Relaxed surfaces of MgZn2Se3 (Imm2)

Miller indices refer to the conventional cell with roughly a = 4.1 Å, b = 12.2 Å, c = 5.7 Å. A slab's termination, or an adsorbate's site, needn't be the most stable one. Unless it was free, the lattice is the bulk crystal's, which may come from another functional.

A (010) slab (2 Mg, 6 Se and 4 Zn atoms), relaxed in r2SCAN+rVV10:
12
Lattice="4.0462 0 0 0 5.7498 0 0 0 24.5832" pbc="T T F"
Se 0 1.472 6.999
Zn 2.023 2.533 7.682
Mg 0 0.069 9.129
Se 2.023 4.293 9.306
Se 0 1.519 11.284
Zn 2.023 2.927 11.359
Zn 0 0.052 13.224
Se 2.023 4.394 13.299
Se 0 1.418 15.278
Mg 2.023 2.944 15.454
Zn 0 5.408 16.902
Se 2.023 4.347 17.584

A (010) slab with O added as an adsorbate (4 Mg, 1 O, 12 Se and 8 Zn atoms), relaxed in r2SCAN+rVV10 with the first 16 atoms held:
25
Lattice="4.0462 5.7498 0 -4.0462 5.7498 0 0 0 24.5832" pbc="T T F"
Se 0 1.472 5.749
Se 0 7.222 5.749
Zn -2.023 8.283 6.432
Zn 2.023 8.283 6.432
Mg 0 0.069 7.879
Mg 0 5.819 7.879
Se -2.023 4.293 8.056
Se 2.023 4.293 8.056
Se 0 1.519 10.034
Se 0 7.269 10.034
Zn -2.023 2.927 10.109
Zn 2.023 2.927 10.109
Zn 0 0.052 11.974
Se -2.023 4.394 12.049
Se 2.023 4.394 12.049
Zn 0 5.802 11.974
Se 0.512 0.951 14.132
Se 0.118 7.273 14.058
O 0.005 2.705 14.285
Mg -1.881 3.07 14.306
Mg 1.968 3.115 14.314
Zn 0.018 5.541 15.714
Zn 0.005 10.987 16.029
Se -1.916 4.363 16.531
Se 1.958 4.385 16.559

A (010) slab with O added as an adsorbate (4 Mg, 1 O, 12 Se and 8 Zn atoms), relaxed in r2SCAN+rVV10 with the first 16 atoms held:
25
Lattice="4.0462 5.7498 0 -4.0462 5.7498 0 0 0 24.5832" pbc="T T F"
Se 0 1.472 5.749
Se 0 7.222 5.749
Zn -2.023 8.283 6.432
Zn 2.023 8.283 6.432
Mg 0 0.069 7.879
Mg 0 5.819 7.879
Se -2.023 4.293 8.056
Se 2.023 4.293 8.056
Se 0 1.519 10.034
Se 0 7.269 10.034
Zn -2.023 2.927 10.109
Zn 2.023 2.927 10.109
Zn 0 0.052 11.974
Se -2.023 4.394 12.049
Se 2.023 4.394 12.049
Zn 0 5.802 11.974
Se 0.018 1.488 14.022
Se 0.044 7.074 14.074
Mg -1.93 8.667 14.147
Mg -2.044 2.963 14.249
O 2.582 4.269 15.402
Zn 0.078 11.187 15.548
Zn -0.147 5.561 15.937
Se -2.104 4.32 16.423
Se 1.846 4.842 17.014

A (010) slab with O added as an adsorbate (4 Mg, 1 O, 12 Se and 8 Zn atoms), relaxed in r2SCAN+rVV10 with the first 16 atoms held:
25
Lattice="4.0462 5.7498 0 -4.0462 5.7498 0 0 0 24.5832" pbc="T T F"
Se 0 1.472 5.749
Se 0 7.222 5.749
Zn -2.023 8.283 6.432
Zn 2.023 8.283 6.432
Mg 0 0.069 7.879
Mg 0 5.819 7.879
Se -2.023 4.293 8.056
Se 2.023 4.293 8.056
Se 0 1.519 10.034
Se 0 7.269 10.034
Zn -2.023 2.927 10.109
Zn 2.023 2.927 10.109
Zn 0 0.052 11.974
Se -2.023 4.394 12.049
Se 2.023 4.394 12.049
Zn 0 5.802 11.974
Se 0.122 7.566 13.618
Se 0.015 1.454 14.017
Mg -1.862 3.12 14.286
Mg 2.006 2.961 14.448
O -0.788 7.32 15.21
Zn 3.826 5.523 15.69
Zn -0.394 5.615 15.965
Se 1.723 4.63 16.366
Se -2.336 4.329 16.455

A (010) slab with O added as an adsorbate (4 Mg, 1 O, 12 Se and 8 Zn atoms), relaxed in r2SCAN+rVV10 with the first 16 atoms held:
25
Lattice="4.0462 5.7498 0 -4.0462 5.7498 0 0 0 24.5832" pbc="T T F"
Se 0 1.472 5.749
Se 0 7.222 5.749
Zn -2.023 8.283 6.432
Zn 2.023 8.283 6.432
Mg 0 0.069 7.879
Mg 0 5.819 7.879
Se -2.023 4.293 8.056
Se 2.023 4.293 8.056
Se 0 1.519 10.034
Se 0 7.269 10.034
Zn -2.023 2.927 10.109
Zn 2.023 2.927 10.109
Zn 0 0.052 11.974
Se -2.023 4.394 12.049
Se 2.023 4.394 12.049
Zn 0 5.802 11.974
Se 0.001 1.862 13.787
Se 0.003 7.008 14.032
Mg -1.685 8.93 14.447
Mg 1.694 8.93 14.45
Zn -0.001 0.002 14.995
O 0.005 9.741 15.142
Zn 0 5.456 15.664
Se -1.23 3.816 16.814
Se 1.253 3.822 16.805

A (010) slab with S added as an adsorbate (4 Mg, 1 S, 12 Se and 8 Zn atoms), relaxed in r2SCAN+rVV10 with the first 16 atoms held:
25
Lattice="4.0462 5.7498 0 -4.0462 5.7498 0 0 0 24.5832" pbc="T T F"
Se 0 1.472 5.749
Se 0 7.222 5.749
Zn -2.023 8.283 6.432
Zn 2.023 8.283 6.432
Mg 0 0.069 7.879
Mg 0 5.819 7.879
Se -2.023 4.293 8.056
Se 2.023 4.293 8.056
Se 0 1.519 10.034
Se 0 7.269 10.034
Zn -2.023 2.927 10.109
Zn 2.023 2.927 10.109
Zn 0 0.052 11.974
Se -2.023 4.394 12.049
Se 2.023 4.394 12.049
Zn 0 5.802 11.974
Se -0.078 1.411 14.034
Se 0 7.048 14.107
Mg -2.022 8.615 14.06
Mg 1.936 8.736 14.248
Zn -0.063 5.243 15.766
Zn -2.982 6.465 16.041
Se 2.071 4.281 16.186
Se -2.102 4.306 16.439
S -2.301 8.146 17.373

A (010) slab with S added as an adsorbate (4 Mg, 1 S, 12 Se and 8 Zn atoms), relaxed in r2SCAN+rVV10 with the first 16 atoms held:
25
Lattice="4.0462 5.7498 0 -4.0462 5.7498 0 0 0 24.5832" pbc="T T F"
Se 0 1.472 5.749
Se 0 7.222 5.749
Zn -2.023 8.283 6.432
Zn 2.023 8.283 6.432
Mg 0 0.069 7.879
Mg 0 5.819 7.879
Se -2.023 4.293 8.056
Se 2.023 4.293 8.056
Se 0 1.519 10.034
Se 0 7.269 10.034
Zn -2.023 2.927 10.109
Zn 2.023 2.927 10.109
Zn 0 0.052 11.974
Se -2.023 4.394 12.049
Se 2.023 4.394 12.049
Zn 0 5.802 11.974
Se 0.051 7.214 13.988
Se -0.004 1.339 14.058
Mg 1.999 2.897 14.108
Mg -1.954 2.997 14.261
Zn 0.131 11.156 15.781
Zn -0.017 5.833 15.943
S 2.607 3.751 16.302
Se -1.829 4.395 16.4
Se 1.976 5.714 17.279

A (010) slab with S added as an adsorbate (4 Mg, 1 S, 12 Se and 8 Zn atoms), relaxed in r2SCAN+rVV10 with the first 16 atoms held:
25
Lattice="4.0462 5.7498 0 -4.0462 5.7498 0 0 0 24.5832" pbc="T T F"
Se 0 1.472 5.749
Se 0 7.222 5.749
Zn -2.023 8.283 6.432
Zn 2.023 8.283 6.432
Mg 0 0.069 7.879
Mg 0 5.819 7.879
Se -2.023 4.293 8.056
Se 2.023 4.293 8.056
Se 0 1.519 10.034
Se 0 7.269 10.034
Zn -2.023 2.927 10.109
Zn 2.023 2.927 10.109
Zn 0 0.052 11.974
Se -2.023 4.394 12.049
Se 2.023 4.394 12.049
Zn 0 5.802 11.974
Se -0.072 1.44 14.006
Se 0.037 7.09 14.055
Mg -2.001 8.598 14.067
Mg -2.076 3.027 14.285
Zn -0.113 5.458 15.83
Zn 3.979 5.782 15.959
Se 1.477 3.632 16.436
Se -2.221 4.442 16.423
S 2.033 5.729 17.143

A (010) slab with S added as an adsorbate (4 Mg, 1 S, 12 Se and 8 Zn atoms), relaxed in r2SCAN+rVV10 with the first 16 atoms held:
25
Lattice="4.0462 5.7498 0 -4.0462 5.7498 0 0 0 24.5832" pbc="T T F"
Se 0 1.472 5.749
Se 0 7.222 5.749
Zn -2.023 8.283 6.432
Zn 2.023 8.283 6.432
Mg 0 0.069 7.879
Mg 0 5.819 7.879
Se -2.023 4.293 8.056
Se 2.023 4.293 8.056
Se 0 1.519 10.034
Se 0 7.269 10.034
Zn -2.023 2.927 10.109
Zn 2.023 2.927 10.109
Zn 0 0.052 11.974
Se -2.023 4.394 12.049
Se 2.023 4.394 12.049
Zn 0 5.802 11.974
Se -0.005 1.52 13.93
Se 0.001 7.262 13.933
Mg -2.028 3.016 14.219
Mg 2.024 3.007 14.39
Zn -3.831 5.706 15.678
Zn -0.225 5.697 15.679
Se -2.031 4.385 16.404
Se 2.02 4.95 16.357
S -2.019 8.514 16.842

A (010) slab with S added as an adsorbate (4 Mg, 1 S, 12 Se and 8 Zn atoms), relaxed in r2SCAN+rVV10 with the first 16 atoms held:
25
Lattice="4.0462 5.7498 0 -4.0462 5.7498 0 0 0 24.5832" pbc="T T F"
Se 0 1.472 5.749
Se 0 7.222 5.749
Zn -2.023 8.283 6.432
Zn 2.023 8.283 6.432
Mg 0 0.069 7.879
Mg 0 5.819 7.879
Se -2.023 4.293 8.056
Se 2.023 4.293 8.056
Se 0 1.519 10.034
Se 0 7.269 10.034
Zn -2.023 2.927 10.109
Zn 2.023 2.927 10.109
Zn 0 0.052 11.974
Se -2.023 4.394 12.049
Se 2.023 4.394 12.049
Zn 0 5.802 11.974
Se -0.011 1.911 13.396
Se -0.001 7.225 14.071
Mg -2.071 3.076 14.379
Mg 2.087 3.093 14.401
S 0.101 1.948 15.649
Zn 0.011 5.57 15.803
Zn 0.047 11.284 16.176
Se -1.974 4.447 16.524
Se 2.033 4.521 16.525

A (010) slab (4 Mg, 12 Se and 8 Zn atoms), relaxed in r2SCAN+rVV10 with the first 16 atoms held:
24
Lattice="4.0462 5.7498 0 -4.0462 5.7498 0 0 0 24.5832" pbc="T T F"
Se 0 1.472 5.749
Se 0 7.222 5.749
Zn -2.023 8.283 6.432
Zn 2.023 8.283 6.432
Mg 0 0.069 7.879
Mg 0 5.819 7.879
Se -2.023 4.293 8.056
Se 2.023 4.293 8.056
Se 0 1.519 10.034
Se 0 7.269 10.034
Zn -2.023 2.927 10.109
Zn 2.023 2.927 10.109
Zn 0 0.052 11.974
Se -2.023 4.394 12.049
Se 2.023 4.394 12.049
Zn 0 5.802 11.974
Se 0.007 1.419 14.025
Se 0.008 7.165 14.029
Mg -2.016 2.946 14.205
Mg 2.034 2.946 14.205
Zn 0.006 5.404 15.648
Zn 0.008 11.16 15.645
Se -2.016 4.347 16.333
Se 2.032 4.345 16.334
